Relaxed point defects in NdLuO3 (Pnma)

Each is one defect in a periodic cell, named by the atoms that it adds and removes. Nearby atoms may have rearranged, and its site needn't be the most stable one. Unless it was free, the lattice is the bulk crystal's, which may come from another functional.

One interstitial Nd atom (Lu16Nd17O48, charge +3), loosely relaxed in r2SCAN:
81
Lattice="0 0 11.4451 -5.9821 -8.3172 5.7226 5.9821 -8.3172 5.7226" pbc="T T T"
Nd -0.283 -2.091 2.835
Lu -2.967 -4.149 2.879
O 1.201 -3.548 3.942
O -1.79 -3.58 4.677
O -0.355 -6.299 4.895
Lu 0.247 -4.445 5.595
Lu -5.923 -8.262 5.786
Nd 3.348 -6.404 5.84
Nd -2.671 -6.128 5.816
Nd -1.34 -2.084 6.331
O 0.724 -2.081 6.73
O 1.829 -7.845 6.843
O 1.851 -4.916 6.849
O -4.194 -7.566 6.862
O -1.211 -7.636 7.421
O -1.124 -4.513 7.373
O 4.855 -7.784 7.54
O -2.686 -10.4 7.778
O 3.357 -10.393 7.894
Nd 0.347 -6.225 8.448
Lu -3.006 -8.276 8.539
Nd -0.444 -10.391 8.636
Lu 3.019 -8.323 8.602
Lu -2.993 -4.161 8.619
Nd -0.237 -2.063 9.116
O 2.615 -6.263 9.347
O -3.356 -6.22 9.347
O 1.103 -11.889 9.654
O -4.783 -8.952 9.676
O 1.097 -8.886 9.652
O 1.27 -3.588 9.774
O -1.81 -11.904 10.228
O -1.814 -8.891 10.231
O 4.172 -8.88 10.422
O -1.795 -3.587 10.382
O -0.366 -6.192 10.642
O -0.366 -14.597 10.652
Nd 2.008 -10.382 11.137
Nd -3.183 -10.397 11.311
Lu -5.734 -8.038 11.322
Lu -0.129 -12.573 11.385
Lu -0.135 -8.214 11.387
Nd 3.311 -6.368 11.533
Lu 0.065 -4.21 11.492
Nd -2.633 -6.078 11.56
O 0.036 -10.394 12.096
O 0.377 -2.078 12.074
O 1.782 -12.904 12.504
O 1.77 -7.887 12.515
O -4.135 -7.553 12.576
O 1.796 -4.908 12.571
O -1.248 -13.143 13.11
O 4.871 -7.99 13.118
O -1.251 -7.628 13.11
O -1.117 -4.667 13.258
O -2.597 -10.394 13.567
O 3.151 -10.399 13.662
Nd 0.353 -14.462 14.126
Nd 0.354 -6.313 14.12
Lu -2.97 -12.484 14.283
Lu -2.964 -8.305 14.279
Lu 2.982 -8.319 14.346
Lu 2.985 -4.206 14.254
Nd -0.32 -10.403 14.442
O 2.626 -6.257 15.071
O -3.367 -6.201 15.068
O 1.173 -11.933 15.41
O 1.185 -8.89 15.424
O -4.716 -8.857 15.498
O -1.758 -11.875 15.983
O -1.751 -8.921 15.974
O 4.187 -8.881 16.11
O -0.357 -14.501 16.345
Nd -3.235 -10.389 16.982
Nd 2.617 -10.396 17.107
Lu -0.019 -12.463 17.165
Lu -0.016 -8.336 17.159
O 0.281 -10.399 17.891
O 1.851 -12.923 18.265
O -1.204 -13.177 18.868
Nd 0.345 -14.592 19.905

One interstitial Nd atom (Lu16Nd17O48, charge +1), loosely relaxed in r2SCAN:
81
Lattice="0 0 11.4451 -5.9821 -8.3172 5.7226 5.9821 -8.3172 5.7226" pbc="T T T"
Nd -0.214 -2.044 2.872
Lu 2.967 -4.129 2.954
O -1.153 -4.174 3.966
O 1.366 -3.27 4.184
O -0.445 -6.648 4.753
Lu 0.607 -4.921 5.378
Lu -5.903 -8.236 5.792
Nd -2.578 -6.305 5.789
Nd 3.545 -6.347 5.93
Nd -1.432 -2.995 5.891
O 0.416 -1.92 6.691
O 1.848 -7.764 6.814
O -4.145 -7.638 6.836
O 2.139 -4.712 6.772
O -0.956 -4.977 7.145
O -1.119 -7.955 7.511
O 4.822 -7.737 7.539
O -2.751 -10.409 7.826
O 3.424 -10.401 7.805
Nd 0.352 -6.43 8.511
Lu 3.014 -8.396 8.62
Lu -3.032 -8.328 8.568
Nd -0.414 -10.34 8.686
Lu 3.011 -4.24 8.653
Nd -0.312 -1.914 8.87
O -3.269 -6.19 9.188
O 2.681 -6.302 9.38
O 1.006 -8.655 9.591
O -4.976 -8.606 9.573
O 1.253 -11.609 9.727
O 1.203 -3.562 9.673
O -1.764 -3.421 10.159
O -1.693 -11.858 10.3
O 4.231 -9.247 10.333
O -1.998 -8.86 10.38
O -0.45 -6.209 10.644
O -0.254 -14.486 10.721
Lu -0.064 -4.162 11.322
Lu 0.109 -12.432 11.429
Lu -0.223 -8.253 11.418
Nd -3.25 -10.472 11.518
Nd 2.117 -9.845 11.494
Lu 5.951 -8.296 11.478
Nd -2.797 -6.272 11.528
Nd 3.278 -6.116 11.649
O 0.293 -2.045 12.052
O 2.25 -12.622 12.197
O -0.052 -10.35 12.251
O -4.246 -7.747 12.625
O 1.651 -7.679 12.612
O 1.663 -4.667 12.653
O -1.476 -4.767 12.818
O -1.38 -7.624 13.106
O 4.653 -7.657 13.185
O -1.003 -12.985 13.29
O 3.387 -10.275 13.579
O -2.686 -10.44 13.751
Nd 0.032 -6.108 13.991
Lu 2.996 -12.446 14.251
Nd 0.341 -14.587 14.383
Lu -2.991 -8.317 14.359
Lu 2.869 -8.208 14.4
Nd -0.397 -10.58 14.476
O -3.362 -6.211 15.068
O 2.275 -6.083 15.329
O 1.157 -12.157 15.368
O 1.251 -9.184 15.472
O -4.808 -8.751 15.461
O -1.799 -9.063 16.058
O 4.142 -8.669 16.133
O -1.886 -12.056 16.202
O -0.42 -14.576 16.518
Nd -3.352 -10.46 17.041
Nd 2.744 -10.346 17.056
Lu 0.032 -8.494 17.153
Lu -0.01 -12.496 17.252
O 0.436 -10.503 17.967
O 1.696 -13.17 18.38
O -1.251 -13.08 18.968
Nd 0.337 -14.607 19.9
Lu 2.947 -12.441 20.002

One interstitial Nd atom (Lu16Nd17O48, charge -1), loosely relaxed in r2SCAN:
81
Lattice="0 0 11.4451 -5.9821 -8.3172 5.7226 5.9821 -8.3172 5.7226" pbc="T T T"
Nd -0.297 -2.08 2.917
O 1.356 -3.457 3.939
O -1.442 -3.579 4.388
O -0.262 -6.293 4.897
Lu 0.246 -4.325 5.552
Lu 5.944 -8.308 5.735
Nd 3.421 -6.237 5.7
Nd -2.602 -6.304 5.888
O 0.618 -2.074 6.271
O -4.044 -7.987 6.672
O 1.974 -4.641 6.833
O 1.775 -7.552 6.854
O -1.153 -4.637 7.336
O -1.219 -7.686 7.407
O 4.818 -7.681 7.499
O -2.615 -10.45 7.775
O 3.339 -10.363 7.847
Lu 3.004 -8.271 8.495
Nd 0.351 -6.267 8.476
Nd -0.381 -10.425 8.637
Lu -3.015 -8.343 8.565
Lu -2.962 -4.199 8.65
Nd 0.243 -2.125 8.556
Lu 3.018 -12.426 8.68
Lu 3.08 -4.292 8.702
O -5.004 -8.631 9.416
O 0.854 -8.598 9.386
O -3.298 -6.304 9.36
O 2.663 -6.284 9.423
O 1.113 -11.865 9.656
O 1.182 -3.779 9.722
O -1.778 -12.213 10.338
O -1.934 -9.06 10.263
O 4.102 -8.816 10.382
O -0.245 -14.563 10.727
O -0.437 -6.232 10.651
O -2.096 -3.992 10.701
Nd 1.986 -9.889 11.045
Lu -0.257 -8.243 11.35
Lu -5.816 -8.238 11.357
Lu 0.163 -12.546 11.517
Nd -3.006 -10.676 11.52
Lu -0.042 -4.212 11.472
Nd 3.351 -6.396 11.637
Nd -2.713 -6.098 11.614
Nd 4.203 -10.569 12.065
O -0.244 -10.389 12.102
O 0.279 -2.116 12.072
O 1.66 -7.853 12.538
O 1.76 -4.879 12.567
O 1.746 -13.41 12.748
O -4.242 -7.639 12.669
O 4.792 -7.897 13.115
O -1.303 -7.698 13.126
O -1.104 -12.954 13.276
O -1.165 -4.795 13.25
O -2.872 -10.401 13.831
Nd 0.364 -6.354 14.092
Nd 0.364 -14.593 14.255
Lu 3.017 -8.443 14.345
Lu 3.001 -4.214 14.25
Nd -0.387 -10.455 14.415
Lu -2.971 -8.213 14.358
O 3.893 -10.457 14.512
O 2.652 -6.292 14.946
O -3.342 -6.178 15.131
O 1.131 -8.943 15.349
O 1.166 -11.926 15.395
O -4.818 -8.774 15.426
O -1.78 -11.816 16.106
O -1.789 -8.825 16.074
O 3.908 -8.497 16.378
O -0.333 -14.515 16.472
Nd 2.73 -10.422 16.98
Nd -3.314 -10.294 17.056
Lu 0.013 -12.453 17.186
Lu 0.075 -8.32 17.163
O 0.425 -10.376 17.912
O 1.735 -13.047 18.423
O -1.198 -13.137 18.87
Nd 0.345 -14.559 19.912

One interstitial Nd atom (Lu16Nd17O48, charge -3), loosely relaxed in r2SCAN:
81
Lattice="0 0 11.4451 -5.9821 -8.3172 5.7226 5.9821 -8.3172 5.7226" pbc="T T T"
Lu 2.991 -4.188 2.891
Lu -2.88 -4.109 2.965
Nd -0.237 -1.886 2.965
O -1.182 -3.575 4.121
O 1.492 -3.268 4.058
O -0.335 -6.29 4.901
Lu 0.312 -4.335 5.497
Nd 3.466 -6.247 5.699
Nd -2.628 -6.271 5.908
O 0.6 -2.195 6.398
O -4.078 -7.979 6.712
O 1.825 -7.64 6.757
O 1.944 -4.754 6.86
O -1.223 -7.682 7.383
O 4.882 -7.807 7.504
O -1.084 -4.616 7.462
O -2.688 -10.405 7.802
O 3.323 -10.397 7.802
Lu 2.999 -8.32 8.459
Nd 0.382 -6.293 8.456
Nd -0.403 -10.464 8.555
Lu -3.018 -8.336 8.578
Nd -0.003 -2.327 8.603
Lu -3.015 -4.236 8.688
O 0.872 -8.59 9.331
O 2.699 -6.315 9.316
O -3.29 -6.303 9.39
O 1.055 -11.95 9.562
O -4.934 -8.551 9.654
O 1.269 -3.81 9.855
O -1.882 -9.053 10.231
O 4.174 -8.929 10.275
O -1.798 -12.236 10.448
O -0.412 -6.245 10.641
O -0.191 -14.558 10.741
O -2.079 -3.981 10.7
Nd 2.028 -9.941 10.93
Lu -0.205 -8.263 11.313
Nd -3.047 -10.589 11.483
Nd 3.277 -6.144 11.542
Lu -0.089 -4.234 11.538
Lu 0.214 -12.534 11.561
Lu 5.915 -8.277 11.606
Nd -2.737 -6.17 11.642
Nd 4.168 -10.829 11.976
O -0.177 -10.384 12.08
O 0.231 -2.132 12.086
O 1.715 -7.804 12.451
O -4.322 -7.632 12.741
O 1.713 -4.815 12.68
O 1.702 -13.471 12.846
O -1.314 -7.871 13.127
O 4.643 -7.187 13.146
O -1.249 -5.021 13.189
O -1.083 -13.021 13.288
O -2.773 -10.453 13.793
Nd 0.354 -6.474 14.106
Lu 3.146 -8.401 14.157
Nd 0.334 -14.674 14.333
Lu -2.894 -12.591 14.365
Nd -0.378 -10.371 14.36
Lu -3.053 -8.276 14.38
O 3.673 -10.494 14.51
O 2.553 -6.215 15.037
O 1.104 -8.784 15.222
O -3.323 -6.222 15.152
O 1.154 -11.843 15.392
O -4.789 -9.035 15.458
O -1.786 -8.936 16.046
O -1.866 -11.992 16.195
O 3.99 -8.478 16.253
O -0.368 -14.479 16.522
Nd 2.749 -10.355 16.903
Nd -3.366 -10.393 17.044
Lu -5.976 -8.321 17.12
Lu 0.055 -8.309 17.116
Lu 0.047 -12.42 17.16
O 0.452 -10.336 17.837
O 1.781 -13.029 18.383
O -1.082 -12.692 19.004
Nd 0.367 -14.305 19.927

One interstitial Nd atom (Lu16Nd17O48, charge -2, atomic moments summing to 0.6 μB), loosely relaxed in r2SCAN:
81
Lattice="0 0 11.4451 -5.9821 -8.3172 5.7226 5.9821 -8.3172 5.7226" pbc="T T T"
Nd -0.328 -2.227 2.93
O 1.137 -3.88 3.689
O -1.539 -3.65 4.466
O -0.217 -6.334 4.922
Lu 0.24 -4.329 5.578
Nd 3.384 -6.245 5.666
Lu 5.934 -8.283 5.76
Nd -2.564 -6.332 5.886
O 0.728 -2.098 6.01
O -4.005 -8.033 6.619
O 1.78 -7.568 6.86
O 1.962 -4.621 6.88
O -1.204 -4.756 7.31
O 4.753 -7.51 7.447
O -1.193 -7.784 7.45
O -2.637 -10.467 7.814
O 3.353 -10.339 7.862
Nd 0.433 -2.006 8.41
Lu 3.035 -8.245 8.52
Nd 0.348 -6.293 8.451
Lu -3.077 -8.343 8.56
Lu -2.973 -4.161 8.619
Lu 2.961 -12.416 8.698
Nd -0.387 -10.299 8.671
O -5.101 -8.635 9.282
O -3.332 -6.318 9.341
O 0.89 -8.517 9.405
O 2.667 -6.257 9.452
O 1.102 -11.763 9.683
O 1.22 -3.637 9.735
O -1.829 -12.209 10.347
O -1.959 -8.968 10.279
O 4.062 -8.832 10.42
O -0.45 -6.173 10.621
O -0.278 -14.529 10.716
O -2.159 -4.009 10.712
Nd 1.932 -9.868 11.143
Lu -5.812 -8.283 11.278
Lu -0.255 -8.158 11.372
Lu -0.062 -4.156 11.408
Lu 0.17 -12.541 11.503
Nd -2.863 -10.624 11.608
Nd -2.742 -6.097 11.587
Nd 3.355 -6.438 11.672
Nd 4.234 -10.596 12.147
O -0.347 -10.341 12.061
O 0.257 -2.08 12.087
O 1.794 -4.832 12.47
O -4.22 -7.751 12.646
O 1.62 -7.821 12.585
O 1.741 -13.462 12.703
O 4.839 -8.006 13.107
O -1.304 -7.549 13.126
O -1.16 -4.648 13.246
O -1.076 -12.808 13.314
O -2.878 -10.353 13.892
Nd 0.4 -6.181 14.112
Lu 3.036 -4.229 14.22
Nd 0.345 -14.509 14.283
Lu 3.019 -8.535 14.335
Nd -0.277 -10.541 14.39
Lu -2.899 -8.163 14.381
Lu -2.899 -12.599 14.477
O 4.077 -10.499 14.552
O 2.713 -6.352 14.872
O -3.344 -6.154 15.14
O 1.129 -12.089 15.428
O -4.856 -8.616 15.389
O 1.214 -9.086 15.454
O -1.762 -11.795 16.138
O -1.8 -8.783 16.123
O 3.911 -8.499 16.389
O -0.34 -14.541 16.493
Nd 2.756 -10.412 17.009
Nd -3.337 -10.288 17.064
Lu -0.006 -12.472 17.243
Lu 0.089 -8.358 17.162
O 0.44 -10.409 17.97
O 1.699 -13.122 18.471
O -1.223 -13.263 18.862
Nd 0.336 -14.686 19.91

One interstitial Nd atom (Lu16Nd17O48, atomic moments summing to 0.7 μB), loosely relaxed in r2SCAN:
81
Lattice="0 0 11.4451 -5.9821 -8.3172 5.7226 5.9821 -8.3172 5.7226" pbc="T T T"
Nd -0.315 -2.15 2.937
O 1.305 -3.552 3.914
O -1.555 -3.655 4.495
O -0.263 -6.321 4.896
Lu 0.244 -4.376 5.559
Nd 3.395 -6.262 5.693
Lu 5.94 -8.309 5.756
Nd -2.61 -6.257 5.876
O 0.588 -2.082 6.229
O -4.11 -7.822 6.731
O 1.966 -4.649 6.835
O 1.769 -7.589 6.86
O -1.215 -7.708 7.415
O -1.124 -4.617 7.363
O 4.795 -7.608 7.482
O -2.631 -10.447 7.765
O 3.35 -10.367 7.85
Lu 3.033 -8.268 8.49
Nd 0.351 -6.289 8.476
Nd 0.302 -2.098 8.544
Nd -0.402 -10.402 8.623
Lu -3.031 -8.346 8.551
Lu 2.996 -12.439 8.655
Lu 3.083 -4.306 8.696
Lu -2.917 -4.197 8.711
O -3.296 -6.296 9.349
O -5.007 -8.685 9.389
O 0.889 -8.625 9.442
O 2.642 -6.29 9.421
O 1.161 -11.761 9.72
O 1.226 -3.72 9.765
O -1.784 -12.153 10.305
O -1.942 -9.036 10.268
O 4.11 -8.86 10.385
O -0.27 -14.553 10.717
O -0.442 -6.216 10.65
O -2.121 -3.995 10.765
Nd 1.994 -9.897 11.058
Lu -5.815 -8.219 11.3
Lu -0.268 -8.229 11.361
Lu 0.096 -12.538 11.471
Nd -3.043 -10.649 11.504
Lu -0.047 -4.194 11.477
Nd 3.346 -6.385 11.628
Nd -2.72 -6.119 11.613
Nd 4.238 -10.582 12.106
O -0.193 -10.376 12.098
O 0.29 -2.099 12.109
O 1.671 -7.86 12.509
O 1.766 -4.875 12.55
O 1.82 -13.194 12.677
O -4.237 -7.694 12.65
O 4.801 -7.956 13.088
O -1.303 -7.661 13.127
O -1.082 -12.909 13.282
O -1.132 -4.742 13.296
O -2.889 -10.401 13.812
Nd 0.384 -6.336 14.09
Nd 0.408 -14.548 14.188
Lu 3.005 -4.218 14.231
Lu 3.023 -8.459 14.348
Nd -0.38 -10.483 14.411
Lu -2.952 -8.209 14.365
O 3.941 -10.47 14.545
O 2.675 -6.307 14.921
O -3.363 -6.18 15.127
O 1.14 -8.963 15.348
O 1.176 -11.938 15.397
O -4.803 -8.751 15.451
O -1.781 -11.841 16.106
O -1.793 -8.86 16.072
O -0.331 -14.523 16.408
O 3.907 -8.492 16.38
Nd 2.72 -10.401 16.993
Nd -3.316 -10.338 17.03
Lu 0.016 -12.478 17.183
Lu 0.057 -8.342 17.154
O 0.415 -10.399 17.919
O 1.703 -13.103 18.447
O -1.203 -13.182 18.857
Nd 0.328 -14.633 19.898

One interstitial Nd atom (Lu16Nd17O48, charge +2, atomic moments summing to 0.8 μB), loosely relaxed in r2SCAN:
81
Lattice="0 0 11.4451 -5.9821 -8.3172 5.7226 5.9821 -8.3172 5.7226" pbc="T T T"
Nd -0.185 -2.024 2.89
O -1.171 -4.121 4.055
O 1.376 -3.252 4.221
O -0.461 -6.642 4.742
Lu 0.659 -4.952 5.303
Lu -5.871 -8.219 5.809
Nd -2.582 -6.243 5.803
Nd 3.549 -6.407 5.977
Nd -1.36 -2.98 5.976
O 0.449 -1.886 6.748
O 1.914 -7.926 6.811
O -4.171 -7.532 6.88
O 1.959 -4.978 6.911
O -0.984 -4.945 7.157
O -1.112 -7.911 7.49
O 4.85 -7.787 7.575
O -2.775 -10.381 7.842
O 3.458 -10.413 7.878
Nd 0.378 -6.382 8.477
Lu 2.971 -12.448 8.581
Lu -3.021 -8.285 8.553
Lu 2.994 -4.237 8.629
Lu -3.011 -12.425 8.688
Nd -0.417 -10.351 8.669
Lu 3.035 -8.399 8.669
Nd -0.285 -1.916 8.94
O -3.273 -6.155 9.213
O 2.696 -6.32 9.401
O 1.038 -8.712 9.625
O -4.929 -8.623 9.643
O 1.219 -11.661 9.711
O 1.196 -3.576 9.698
O -1.799 -3.4 10.21
O -1.721 -11.811 10.324
O 4.225 -9.231 10.404
O -1.963 -8.806 10.351
O -0.417 -6.196 10.636
O -0.272 -14.492 10.709
Lu 0.056 -12.447 11.422
Lu -0.207 -8.219 11.388
Lu -0.074 -4.155 11.354
Nd -3.256 -10.344 11.473
Nd 2.111 -9.955 11.478
Nd -2.796 -6.25 11.538
Nd 3.277 -6.107 11.645
O 0.298 -2.039 12.08
O 2.247 -12.538 12.205
O -0.026 -10.337 12.232
O -4.237 -7.718 12.648
O 1.676 -7.723 12.6
O 1.66 -4.687 12.684
O -1.439 -4.807 12.875
O -1.367 -7.671 13.094
O -1.085 -13.055 13.232
O 4.661 -7.595 13.214
O 3.42 -10.257 13.565
O -2.701 -10.453 13.702
Nd 0.063 -6.179 13.972
Lu 2.958 -12.417 14.3
Nd 0.326 -14.572 14.401
Lu -2.992 -8.31 14.373
Lu 2.895 -8.227 14.395
Nd -0.423 -10.545 14.47
O -3.361 -6.214 15.078
O 1.064 -12.191 15.286
O 2.25 -6.053 15.389
O 1.254 -9.177 15.455
O -4.735 -8.827 15.543
O -1.772 -9.109 16.03
O 4.168 -8.659 16.136
O -1.902 -12.083 16.184
O -0.415 -14.566 16.543
Nd -3.343 -10.48 17.037
Lu 0.018 -8.497 17.14
Lu -0.031 -16.579 17.242
Lu -0.005 -12.479 17.23
Nd 2.751 -10.275 17.152
O 0.422 -10.495 17.95
O 1.724 -13.119 18.359
O -1.239 -13.008 18.977
Nd 0.338 -14.531 19.899
